Relaxed structures from a DFT study of interstitial H in amorphous In-Ga-Zn oxide (In:Ga:Zn = 1:2:1)

They can include metastable forms and reference structures, such as a clean host or a free molecule. Learned potentials proposed many of the starting structures, and made any amorphous part.

A periodic cell (Ga36HIn18O99Zn18, charge +1), relaxed in r2SCAN:
172
Lattice="13.0226 0 0 0 13.0226 0 0 0 13.0226" pbc="T T T"
O 11.009 12.949 0.123
O 0.856 12.146 0.25
Zn 7.043 1.563 0.28
O 2.088 6.559 0.471
O 6.546 9.189 0.473
Zn 9.032 6.842 0.622
Ga 6.005 7.412 0.562
O 4.037 11.12 0.766
O 10.884 2.887 0.862
O 7.315 3.588 0.941
Ga 10.945 9.173 1.022
Zn 2.185 11.025 1.149
O 6.006 12.999 1.058
O 1.366 9.324 1.384
O 8.61 1.231 1.52
O 9.904 5.383 1.608
O 11.97 7.7 1.593
In 12.305 12.189 1.63
O 4.558 2.432 1.726
O 9.324 8.488 1.699
In 5.9 10.839 1.77
In 9.12 3.232 2.074
In 5.551 4.421 2.079
O 8.067 11.36 2.146
In 1.627 5.522 2.183
O 5.761 6.592 2.196
O 11.402 10.479 2.196
Zn 12.445 2.906 2.272
Ga 11.475 6.084 2.316
O 12.764 4.798 2.428
O 1.391 2.334 2.64
Zn 5.041 0.644 2.671
O 3.34 4.609 2.736
Ga 8.448 9.663 2.748
Ga 8.22 0.06 2.832
Zn 0.323 8.524 2.776
O 12.268 0.896 2.933
Ga 3.158 2.788 2.97
O 1.009 11.915 3.069
O 6.749 9.229 3.23
Ga 1.133 0.751 3.57
O 10.705 3.087 3.586
O 1.187 6.959 3.59
Ga 5.68 7.8 3.63
O 5.144 11.704 3.567
O 4.07 8.692 3.747
O 6.79 0.765 3.816
O 3.462 1.145 3.829
O 8.086 3.928 3.827
O 9.664 0.078 4.042
O 5.3 3.679 4.042
Ga 10.988 1.38 4.224
O 11.122 6.413 4.179
Zn 3.76 10.583 4.339
O 12.555 9.145 4.507
O 9.354 9.695 4.518
Ga 0.342 10.843 4.492
In 9.713 4.839 4.747
Zn 10.825 8.309 4.692
In 2.666 7.698 4.897
In 6.845 2.638 5.003
O 5.937 6.667 5.041
H 8.616 9.451 5.107
O 1.974 10.167 5.084
Ga 6.007 12.43 5.115
Ga 4.97 5.084 5.203
Zn 12.946 5.985 5.222
O 1.223 0.764 5.402
O 0.645 4.188 5.513
In 9.828 11.721 5.54
O 3.289 5.633 5.588
O 12.117 11.687 5.571
O 7.566 11.608 5.749
In 3.304 0.816 5.939
O 11.59 1.304 5.939
O 4.086 11.846 5.988
O 8.929 6.366 6.061
O 5.651 0.971 6.186
O 1.101 7.237 6.212
Zn 12.25 3.144 6.3
O 10.389 3.764 6.319
Ga 2.238 4.289 6.385
Ga 12.898 0.069 6.633
O 8.079 2.043 6.561
O 3.332 2.814 6.621
O 6.045 4.377 6.573
Zn 7.1 6.114 6.603
Zn 12.875 8.681 6.6
O 3.627 8.597 6.659
O 10.876 8.607 6.832
O 11.857 6.058 7.072
In 2.64 10.606 7.11
Ga 10.242 6.797 7.285
Ga 9.444 2.873 7.539
O 1.438 12.393 7.535
Ga 6.953 0.998 7.619
Zn 7.202 10.931 7.556
O 10.164 11.558 7.573
Zn 4.886 3.281 7.752
Ga 5.015 8.46 7.857
O 8.412 9.446 7.939
In 2.181 7.308 7.995
O 6.463 7.338 8.028
O 1.069 9.351 7.952
O 2.084 5.103 8.09
Ga 10.203 9.799 8.142
O 12.452 3.286 8.192
O 5.502 10.205 8.202
O 12.226 0.324 8.475
O 7.363 12.544 8.569
O 9.44 1.447 8.728
In 12.877 5.229 8.746
O 6.094 2.079 8.793
Ga 10.445 12.96 8.834
O 9.256 6.874 8.921
O 9.115 4.032 8.95
Ga 7.83 8.067 8.981
O 3.84 7.856 9.127
O 2.905 11.049 9.222
Ga 1.328 12.151 9.372
O 0.719 7.027 9.472
O 4.082 3.49 9.579
In 12.824 2.043 9.736
Ga 4.63 10.843 9.739
Ga 2.635 4.551 9.832
O 10.906 9.348 9.772
Ga 9.659 5.4 10.039
In 0.755 9.012 10.084
O 11.436 5.749 10.17
O 0.99 3.843 10.335
Ga 5.535 2.736 10.408
O 0.303 10.995 10.361
O 10.167 12.147 10.441
Zn 7.046 12.755 10.431
O 1.251 0.64 10.453
In 8.928 2.603 10.538
O 5.121 12.373 10.598
O 8.019 8.681 10.74
O 3.169 5.969 10.838
O 11.04 2.174 10.947
O 6.984 3.74 10.856
O 5.182 9.441 10.856
Ga 3.888 7.93 10.959
Zn 11.592 11.02 10.984
Ga 9.838 8.813 11.188
O 2.388 8.867 11.478
O 8.091 0.99 11.631
O 9.224 4.564 11.663
Ga 12.028 6.689 11.656
Ga 6.768 9.69 11.734
O 7.473 11.358 11.823
O 12.883 8.271 11.947
O 5.301 1.869 12.024
O 10.261 7.302 12.12
Ga 1.32 0.616 12.328
Zn 0.74 3.912 12.282
Ga 7.038 4.646 12.425
O 10.396 10.116 12.447
In 9.237 12.259 12.356
In 4.59 12.734 12.543
Ga 3.511 5.622 12.607
O 4.543 7.263 12.552
Ga 11.406 1.647 12.652
O 0.197 2.018 12.727
O 12.463 5.27 12.718
O 7.365 6.42 12.821
O 2.996 0.999 12.891
O 2.591 3.943 12.874
Zn 10.71 4.534 12.868
Ga 3.904 2.668 13.017
O 5.096 4.598 12.995
Ga 1.474 8.221 12.958

A periodic cell (Ga36HIn18O99Zn18, charge +1), relaxed in HSE06:
172
Lattice="13.0226 0 0 0 13.0226 0 0 0 13.0226" pbc="T T T"
O 10.987 12.96 0.131
Zn 7.06 1.566 0.281
O 0.85 12.158 0.259
O 2.112 6.554 0.484
O 6.516 9.204 0.468
Zn 9.038 6.838 0.63
Ga 5.999 7.419 0.564
O 4.041 11.146 0.788
O 10.878 2.886 0.866
O 7.311 3.603 0.958
Ga 10.927 9.174 1.021
Zn 2.179 11.011 1.126
O 6.009 13.003 1.054
O 1.367 9.311 1.365
O 8.605 1.261 1.548
O 9.919 5.383 1.611
O 11.949 7.704 1.603
In 12.292 12.18 1.616
O 4.536 2.433 1.705
O 9.305 8.504 1.69
In 5.895 10.849 1.785
In 9.122 3.248 2.084
In 5.515 4.423 2.064
In 1.647 5.548 2.202
O 5.721 6.599 2.191
O 11.389 10.484 2.177
O 8.047 11.366 2.183
Zn 12.436 2.92 2.282
Ga 11.484 6.081 2.323
O 12.79 4.814 2.406
Zn 5.066 0.663 2.674
O 1.367 2.282 2.651
O 3.317 4.569 2.738
Ga 8.233 0.069 2.834
Zn 0.318 8.526 2.767
Ga 8.436 9.667 2.753
O 12.236 0.873 2.925
Ga 3.124 2.754 2.937
O 0.97 11.902 3.075
O 6.74 9.222 3.214
Ga 1.059 0.722 3.583
O 10.726 3.09 3.583
O 1.21 6.982 3.588
Ga 5.67 7.802 3.627
O 5.162 11.708 3.589
O 6.81 0.78 3.82
O 3.52 1.176 3.837
O 4.071 8.698 3.778
O 8.136 3.915 3.854
O 5.358 3.722 4.024
O 9.656 0.086 4.067
Ga 10.98 1.384 4.221
O 11.126 6.401 4.183
Zn 3.773 10.588 4.383
O 12.551 9.145 4.505
O 9.346 9.689 4.518
Ga 0.333 10.838 4.505
Zn 10.827 8.306 4.7
In 9.734 4.836 4.771
In 2.666 7.71 4.91
In 6.859 2.653 4.996
O 5.945 6.678 5.036
H 8.611 9.452 5.107
O 1.961 10.167 5.098
Ga 6.05 12.447 5.097
Ga 4.983 5.096 5.197
Zn 12.949 5.98 5.247
O 1.246 0.715 5.399
O 0.654 4.189 5.526
In 9.827 11.711 5.535
O 3.297 5.63 5.57
O 12.1 11.682 5.571
O 7.579 11.6 5.745
In 3.325 0.825 5.907
O 11.632 1.31 5.911
O 4.047 11.854 6.01
O 8.94 6.353 6.073
O 5.661 0.956 6.176
O 1.108 7.239 6.215
Zn 12.255 3.142 6.32
O 10.384 3.739 6.325
Ga 2.251 4.292 6.379
Ga 12.893 0.056 6.633
O 8.051 2.066 6.576
O 3.328 2.805 6.622
O 6.037 4.388 6.572
Zn 7.098 6.129 6.602
Zn 12.882 8.679 6.614
O 3.622 8.6 6.671
O 10.876 8.606 6.841
O 11.852 6.056 7.082
In 2.62 10.618 7.115
Ga 10.243 6.802 7.296
Ga 9.419 2.882 7.548
Ga 6.932 1.007 7.621
Zn 7.2 10.938 7.559
O 10.153 11.557 7.562
O 1.385 12.353 7.554
Zn 4.878 3.293 7.755
Ga 5.011 8.469 7.863
O 8.404 9.446 7.947
In 2.192 7.305 7.989
O 6.461 7.352 8.028
O 1.086 9.338 7.965
O 2.098 5.108 8.081
Ga 10.188 9.802 8.137
O 12.469 3.302 8.206
O 5.502 10.207 8.209
O 12.201 0.355 8.455
O 7.352 12.556 8.565
O 9.431 1.455 8.733
In 12.884 5.236 8.747
O 6.068 2.075 8.796
Ga 10.437 12.969 8.815
O 9.247 6.868 8.921
O 9.111 4.031 8.961
Ga 7.828 8.066 8.985
O 3.844 7.846 9.125
O 2.914 11.067 9.218
O 0.733 7.024 9.449
Ga 1.326 12.134 9.383
O 4.099 3.524 9.587
In 12.812 2.042 9.729
Ga 4.631 10.845 9.741
Ga 2.634 4.557 9.825
O 10.871 9.342 9.766
Ga 9.666 5.399 10.037
In 0.792 8.992 10.086
O 11.437 5.771 10.15
O 1 3.833 10.321
Ga 5.543 2.756 10.407
O 0.313 10.961 10.358
O 10.2 12.147 10.418
Zn 7.04 12.757 10.431
O 1.212 0.626 10.452
In 8.942 2.61 10.547
O 5.128 12.35 10.631
O 8.008 8.668 10.746
O 3.154 5.974 10.836
O 5.186 9.441 10.849
O 6.996 3.738 10.877
O 11.044 2.168 10.952
Ga 3.9 7.926 10.952
Zn 11.592 10.974 10.95
Ga 9.823 8.803 11.189
O 2.403 8.857 11.481
O 8.108 0.992 11.627
O 9.241 4.563 11.654
Ga 12.021 6.685 11.652
Ga 6.765 9.695 11.734
O 7.513 11.343 11.799
O 12.908 8.243 11.929
O 5.301 1.875 12.013
O 10.264 7.302 12.122
Ga 1.309 0.616 12.323
Zn 0.748 3.907 12.265
In 9.263 12.261 12.297
Ga 7.026 4.65 12.441
O 10.403 10.101 12.434
O 4.56 7.248 12.529
Ga 3.514 5.618 12.593
In 4.591 12.74 12.557
Ga 11.406 1.65 12.66
O 0.193 2.015 12.727
O 12.464 5.263 12.693
O 2.995 0.995 12.847
O 2.604 3.938 12.846
O 7.362 6.417 12.846
Zn 10.715 4.532 12.876
Ga 3.9 2.659 12.995
O 5.097 4.604 12.995
Ga 1.484 8.202 12.951

A periodic cell (Ga36HIn18O99Zn18, charge -1), relaxed in r2SCAN:
172
Lattice="13.0226 0 0 0 13.0226 0 0 0 13.0226" pbc="T T T"
O 4.269 10.881 0.061
O 11.105 12.896 0.152
Zn 7.044 1.544 0.314
O 6.602 9.136 0.42
O 1.124 12.151 0.358
O 2.143 6.592 0.458
Ga 6.031 7.395 0.555
Zn 9.042 6.876 0.726
O 10.907 2.87 0.885
O 7.323 3.565 0.96
Ga 10.911 9.153 1.048
O 5.959 13.014 1.021
Zn 2.634 11.023 1.19
O 1.572 9.385 1.394
O 8.633 1.202 1.514
O 11.964 7.672 1.581
In 5.805 10.806 1.598
In 12.506 12.162 1.626
O 4.538 2.432 1.726
O 9.927 5.373 1.652
O 9.297 8.537 1.768
In 9.131 3.207 2.087
In 5.533 4.427 2.084
O 11.751 10.354 2.114
O 7.99 11.356 2.124
In 1.629 5.608 2.19
O 5.709 6.603 2.191
Zn 12.448 2.913 2.329
Ga 11.496 6.092 2.378
O 12.788 4.806 2.473
Zn 4.831 0.498 2.598
O 4.069 11.597 2.617
O 1.376 2.326 2.685
O 3.319 4.623 2.715
Zn 0.283 8.681 2.687
Ga 8.21 0.031 2.822
O 12.25 0.903 2.942
Ga 8.405 9.702 2.904
Ga 3.142 2.805 2.967
O 6.639 9.273 3.116
O 0.976 11.965 3.234
O 1.135 7.068 3.533
O 10.69 3.069 3.608
Ga 5.616 7.847 3.621
Ga 1.075 0.783 3.678
O 6.727 0.728 3.764
O 8.076 3.901 3.829
O 4.033 8.741 3.77
O 3.47 1.213 3.885
O 9.644 0.04 4.034
O 5.29 3.715 4.049
Ga 10.945 1.336 4.229
O 11.098 6.422 4.219
Zn 3.626 10.733 4.264
O 9.445 9.793 4.423
H 5.722 11.239 4.411
O 12.503 9.115 4.548
Ga 0.286 10.805 4.539
Zn 10.704 8.381 4.632
In 9.7 4.821 4.756
In 2.57 7.82 4.872
In 6.807 2.631 4.998
O 5.939 6.698 5.015
O 1.898 10.058 5.092
Ga 4.951 5.131 5.2
Ga 6.257 12.475 5.162
Zn 12.889 5.99 5.258
O 1.173 0.886 5.509
O 0.638 4.203 5.523
In 9.871 11.563 5.502
O 3.265 5.66 5.57
O 12.103 11.703 5.601
In 3.29 0.846 5.958
O 11.545 1.315 5.951
O 3.795 11.87 5.952
O 7.808 11.9 5.988
O 8.92 6.318 6.091
O 5.708 0.922 6.228
O 1.077 7.21 6.213
Zn 12.274 3.119 6.308
O 10.43 3.802 6.338
Ga 2.244 4.308 6.371
O 8.092 2.126 6.555
O 3.354 2.837 6.626
O 6.027 4.42 6.567
Zn 7.083 6.159 6.587
Zn 12.825 8.641 6.593
Ga 12.841 0.081 6.682
O 3.583 8.592 6.673
O 10.842 8.595 6.886
O 11.852 6.072 7.13
In 2.553 10.598 7.103
Ga 10.225 6.801 7.296
Ga 9.483 2.898 7.544
Ga 7.068 0.991 7.631
Zn 7.274 10.957 7.602
O 10.246 11.518 7.605
O 1.322 12.338 7.592
Zn 4.92 3.283 7.74
Ga 5.015 8.507 7.82
In 2.195 7.294 7.974
O 6.472 7.386 8.009
O 1.023 9.318 7.966
O 2.091 5.084 8.09
O 8.417 9.486 8.097
O 5.49 10.274 8.081
O 12.45 3.292 8.213
Ga 10.22 9.786 8.198
O 12.159 0.369 8.506
O 7.494 12.569 8.627
O 9.432 1.466 8.732
O 6.168 2.111 8.762
In 12.879 5.23 8.785
Ga 10.386 12.933 8.835
O 9.201 4.035 8.987
O 9.244 6.861 8.95
Ga 7.819 8.056 9.033
O 3.881 7.808 9.084
O 2.906 11.032 9.227
Ga 1.328 12.109 9.418
O 0.766 7 9.483
O 4.108 3.465 9.57
In 12.819 2.025 9.747
Ga 4.664 10.88 9.665
Ga 2.654 4.527 9.822
O 10.922 9.329 9.841
Ga 9.696 5.414 10.078
In 0.75 8.981 10.093
O 11.463 5.801 10.236
O 1.01 3.816 10.342
Ga 5.597 2.752 10.375
O 0.307 10.965 10.427
O 5.188 12.449 10.417
O 1.24 0.611 10.475
O 10.155 12.165 10.482
Zn 7.129 12.765 10.458
In 8.977 2.603 10.563
O 5.275 9.409 10.677
O 7.03 3.777 10.843
O 3.204 5.946 10.809
O 8.025 8.629 10.802
Ga 3.943 7.939 10.903
O 11.07 2.168 10.999
Zn 11.574 11.021 10.986
Ga 9.829 8.807 11.243
O 2.434 8.844 11.419
O 8.144 1 11.676
O 9.261 4.563 11.698
Ga 6.75 9.703 11.715
Ga 12.06 6.707 11.755
O 7.484 11.364 11.84
O 5.377 1.901 11.998
O 12.947 8.276 11.995
O 10.298 7.333 12.219
Ga 1.389 0.6 12.349
Zn 0.771 3.882 12.293
Ga 7.083 4.627 12.444
In 9.263 12.247 12.43
In 4.656 12.775 12.38
O 4.608 7.25 12.482
O 10.361 10.133 12.49
Ga 3.532 5.633 12.581
Ga 11.452 1.615 12.698
O 3.08 1.047 12.786
O 0.241 1.987 12.757
O 2.625 3.952 12.845
O 12.502 5.244 12.751
Zn 10.738 4.536 12.919
O 7.411 6.38 12.888
Ga 3.965 2.701 12.997
O 5.12 4.592 12.991
Ga 1.579 8.294 12.966

A periodic cell (Ga36HIn18O99Zn18, charge -1), relaxed in HSE06:
172
Lattice="13.0226 0 0 0 13.0226 0 0 0 13.0226" pbc="T T T"
O 4.281 10.905 0.071
O 11.083 12.907 0.161
Zn 7.061 1.548 0.32
O 6.575 9.147 0.418
O 1.115 12.169 0.365
O 2.17 6.589 0.463
Ga 6.028 7.399 0.557
Zn 9.051 6.873 0.745
O 10.905 2.871 0.893
O 5.963 -0.001 1.016
O 7.321 3.58 0.98
Ga 10.892 9.152 1.046
Zn 2.636 11.024 1.178
O 1.576 9.387 1.363
O 8.628 1.234 1.545
O 11.939 7.674 1.59
In 5.801 10.815 1.609
In 12.493 12.153 1.61
O 4.514 2.433 1.708
O 9.945 5.374 1.664
O 9.278 8.557 1.764
In 9.134 3.221 2.101
In 5.498 4.431 2.072
O 11.754 10.349 2.09
In 1.656 5.638 2.205
O 5.674 6.61 2.185
O 7.957 11.363 2.169
Zn 12.444 2.929 2.342
Ga 11.513 6.087 2.392
O 12.822 4.822 2.451
Zn 4.849 0.502 2.603
O 4.074 11.598 2.618
O 1.36 2.281 2.704
O 3.3 4.591 2.717
Zn 0.279 8.694 2.657
Ga 8.216 0.041 2.829
O 12.223 0.882 2.93
Ga 3.116 2.777 2.947
Ga 8.39 9.706 2.916
O 6.63 9.266 3.113
O 0.94 11.953 3.231
O 1.178 7.117 3.497
O 10.712 3.071 3.608
Ga 5.605 7.848 3.62
Ga 1.004 0.758 3.687
O 6.749 0.751 3.777
O 4.033 8.746 3.797
O 3.541 1.251 3.901
O 8.123 3.887 3.858
O 9.639 0.044 4.05
O 5.344 3.757 4.034
Ga 10.938 1.337 4.224
O 11.107 6.403 4.232
Zn 3.636 10.741 4.277
O 9.45 9.789 4.419
H 5.709 11.283 4.394
O 12.504 9.117 4.545
Ga 0.278 10.802 4.545
Zn 10.714 8.381 4.637
In 9.716 4.817 4.78
In 2.556 7.844 4.874
In 6.818 2.643 4.991
O 5.939 6.706 5.011
O 1.89 10.067 5.103
Ga 4.956 5.141 5.197
Ga 6.28 12.496 5.159
Zn 12.859 5.961 5.334
O 1.189 0.84 5.502
O 0.636 4.189 5.548
In 9.863 11.555 5.494
O 3.264 5.646 5.557
O 12.09 11.692 5.603
In 3.3 0.85 5.934
O 11.58 1.31 5.923
O 3.776 11.878 5.966
O 7.808 11.866 5.969
O 8.927 6.305 6.104
O 5.712 0.922 6.228
O 1.072 7.209 6.205
Zn 12.268 3.107 6.342
O 10.418 3.77 6.345
Ga 2.251 4.302 6.371
O 8.062 2.14 6.571
O 3.341 2.821 6.64
O 6.014 4.43 6.569
Zn 7.079 6.17 6.583
Zn 12.837 8.655 6.595
Ga 12.84 0.064 6.678
O 3.574 8.589 6.678
O 10.848 8.587 6.899
In 2.548 10.605 7.105
O 11.833 6.052 7.155
Ga 10.219 6.805 7.311
Ga 7.036 1.005 7.638
Ga 9.451 2.903 7.558
Zn 7.27 10.957 7.6
O 10.235 11.516 7.593
O 1.288 12.303 7.601
Zn 4.909 3.293 7.745
Ga 5.009 8.509 7.82
In 2.202 7.286 7.956
O 6.469 7.396 8.008
O 1.044 9.307 7.969
O 2.1 5.087 8.084
O 8.41 9.481 8.101
O 5.487 10.27 8.086
O 12.457 3.304 8.238
Ga 10.206 9.787 8.191
O 12.147 0.392 8.482
O 7.479 12.58 8.612
O 9.431 1.471 8.741
O 6.147 2.114 8.775
In 12.883 5.232 8.801
Ga 10.387 12.94 8.812
O 9.194 4.031 9.002
O 9.232 6.852 8.954
Ga 7.815 8.054 9.036
O 3.881 7.798 9.076
O 2.916 11.049 9.218
Ga 1.327 12.095 9.421
O 0.778 6.999 9.454
O 4.122 3.498 9.581
In 12.807 2.019 9.747
Ga 4.665 10.881 9.665
Ga 2.653 4.535 9.817
O 10.884 9.321 9.835
Ga 9.701 5.41 10.079
In 0.795 8.962 10.089
O 11.46 5.828 10.225
O 1.018 3.811 10.331
Ga 5.604 2.778 10.382
O 0.318 10.931 10.411
O 5.196 12.434 10.438
O 1.204 0.596 10.473
O 10.196 12.163 10.455
Zn 7.129 12.765 10.45
In 8.992 2.607 10.576
O 5.276 9.413 10.674
O 3.194 5.953 10.805
O 8.011 8.617 10.806
O 7.043 3.778 10.868
Ga 3.957 7.93 10.891
O 11.075 2.16 11.007
Zn 11.58 10.969 10.953
Ga 9.81 8.8 11.244
O 2.454 8.833 11.415
O 8.162 0.997 11.671
O 9.281 4.561 11.694
Ga 6.745 9.707 11.716
Ga 12.052 6.71 11.756
O 7.522 11.349 11.814
O 5.378 1.911 11.993
O 12.976 8.253 11.974
O 10.302 7.344 12.231
Ga 1.382 0.603 12.342
Zn 0.779 3.883 12.28
In 9.294 12.244 12.362
In 4.666 12.783 12.385
Ga 7.074 4.631 12.465
O 4.632 7.233 12.454
O 10.364 10.125 12.478
Ga 3.54 5.63 12.567
O 3.081 1.041 12.739
Ga 11.453 1.619 12.71
O 12.501 5.242 12.728
O 0.24 1.987 12.753
O 2.639 3.95 12.817
Zn 10.743 4.536 12.932
O 7.413 6.377 12.917
Ga 3.958 2.691 12.98
O 5.122 4.599 12.994
Ga 1.596 8.28 12.954

A periodic cell (Ga36HIn18O99Zn18, charge -1), relaxed in r2SCAN:
172
Lattice="13.0226 0 0 0 13.0226 0 0 0 13.0226" pbc="T T T"
O 10.972 0 0.135
O 0.877 12.189 0.184
Zn 7.094 1.571 0.307
O 2.184 6.521 0.277
O 6.437 9.234 0.443
Ga 5.976 7.446 0.494
Zn 9.038 6.917 0.701
O 4.073 11.155 0.748
O 10.897 2.941 0.908
O 7.319 3.612 0.965
Ga 10.829 9.213 1.011
Zn 2.204 11.062 1.045
O 6.021 0.019 1.08
O 1.555 9.279 1.149
O 11.891 7.694 1.459
O 8.605 1.268 1.593
In 12.321 12.256 1.556
O 4.494 2.446 1.722
O 9.903 5.429 1.671
O 9.219 8.605 1.699
In 5.932 10.862 1.797
In 1.605 5.605 2.008
O 11.703 10.408 2.038
In 9.102 3.263 2.139
In 5.476 4.469 2.087
O 5.535 6.648 2.094
O 8.026 11.359 2.293
Zn 12.381 2.99 2.382
Ga 11.454 6.17 2.388
Zn 0.242 8.723 2.435
O 1.321 2.362 2.581
O 12.771 4.893 2.573
Zn 5.027 0.699 2.691
O 3.237 4.621 2.687
Ga 8.168 0.088 2.891
O 12.197 0.905 2.932
Ga 3.087 2.811 2.957
Ga 8.423 9.657 2.999
O 0.989 11.958 2.994
O 6.655 9.203 3.211
O 1.154 7.073 3.367
Ga 1.076 0.774 3.499
Ga 5.473 7.834 3.536
O 10.682 3.095 3.638
O 5.162 11.805 3.555
O 3.934 8.829 3.651
O 3.374 1.173 3.835
O 6.744 0.85 3.86
O 8.057 3.99 3.862
O 5.25 3.746 4.032
O 9.599 0.09 4.108
O 11.126 6.488 4.24
Ga 10.928 1.361 4.259
O 12.723 9.164 4.269
Zn 3.784 10.712 4.286
Ga 0.257 10.9 4.435
O 9.537 9.736 4.452
In 2.236 8.23 4.725
In 9.596 5.003 4.783
Zn 10.989 8.499 4.801
Zn 0.092 5.972 4.861
O 5.922 6.632 4.854
O 1.966 10.383 5.007
In 6.809 2.7 5.083
Ga 5.961 12.506 5.177
O 1.086 0.799 5.322
Ga 5.03 5.077 5.341
O 0.657 4.186 5.467
In 9.708 11.549 5.461
O 12.046 11.758 5.493
O 7.485 11.632 5.785
O 3.356 5.546 5.901
In 3.101 0.703 5.952
O 11.532 1.407 5.981
O 4.087 11.885 5.962
O 8.766 6.519 6.095
O 1.069 7.181 6.087
O 5.719 1.008 6.31
Zn 12.198 3.253 6.256
O 10.376 3.99 6.35
Ga 2.235 4.118 6.377
Zn 7.005 7.233 6.381
O 8.198 2.055 6.538
O 3.5 8.663 6.497
Ga 12.825 0.093 6.58
O 5.975 4.11 6.588
O 3.215 2.608 6.705
O 10.788 8.607 6.885
In 2.579 10.579 7.088
O 11.79 6.227 7.28
Ga 10.098 6.84 7.321
Zn 12.792 8.059 7.313
Ga 5.158 8.488 7.446
Ga 9.531 2.922 7.526
O 10.052 11.485 7.528
O 1.5 12.525 7.465
Ga 7.137 0.964 7.618
In 2.539 6.918 7.61
Zn 7.159 10.876 7.561
Zn 4.898 2.943 7.706
O 0.841 9.607 7.842
O 5.36 10.272 8.021
O 2.019 4.859 8.098
O 12.329 3.316 8.186
O 8.239 9.33 8.168
Ga 10.055 9.749 8.165
O 12.2 0.24 8.433
O 7.502 12.487 8.582
O 9.501 1.466 8.709
Ga 10.38 12.896 8.739
In 12.909 5.233 8.79
O 4.065 7.716 8.783
O 6.278 1.969 8.89
O 9.239 4.045 8.988
O 9.23 6.884 9.022
O 0.871 7.138 8.953
O 2.859 11.012 9.189
H 6.166 6.133 9.329
Ga 7.709 7.952 9.293
Ga 1.28 12.164 9.291
O 4.082 3.234 9.555
Ga 4.619 10.821 9.643
In 12.734 2.021 9.681
Ga 2.663 4.339 9.803
O 10.89 9.356 9.753
O 6.373 6.87 9.916
In 1.081 9.037 9.869
Ga 9.759 5.426 10.078
O 0.948 3.813 10.32
O 11.54 5.825 10.271
O 1.203 0.666 10.373
Ga 5.613 2.708 10.417
O 0.427 10.967 10.394
O 10.241 12.136 10.391
Zn 7.017 12.808 10.398
In 8.942 2.627 10.526
O 5.104 12.345 10.544
O 3.324 5.835 10.618
Ga 4.243 7.758 10.619
O 5.329 9.434 10.671
Zn 11.673 10.968 10.84
O 7.013 3.783 10.863
O 8.106 8.765 10.937
O 11.037 2.217 10.973
O 2.685 8.716 11.189
Ga 9.905 8.854 11.217
O 8.13 1.018 11.617
O 9.268 4.612 11.694
O 0.125 8.202 11.715
Ga 6.774 9.774 11.748
Ga 12.092 6.742 11.805
O 7.43 11.46 11.873
O 5.381 1.852 12.043
Ga 1.339 0.639 12.24
O 10.352 7.394 12.225
Zn 0.741 3.888 12.265
O 4.632 7.209 12.348
In 9.285 12.261 12.257
Ga 7.074 4.676 12.445
Ga 3.596 5.59 12.429
O 10.43 10.198 12.431
In 4.66 12.734 12.519
Ga 11.409 1.711 12.684
O 0.209 2.016 12.707
O 2.644 3.913 12.678
Ga 1.748 8.221 12.703
O 3.03 0.995 12.772
O 12.519 5.269 12.817
Zn 10.716 4.6 12.942
O 7.395 6.422 12.934
Ga 3.94 2.653 12.98
O 5.12 4.571 12.973
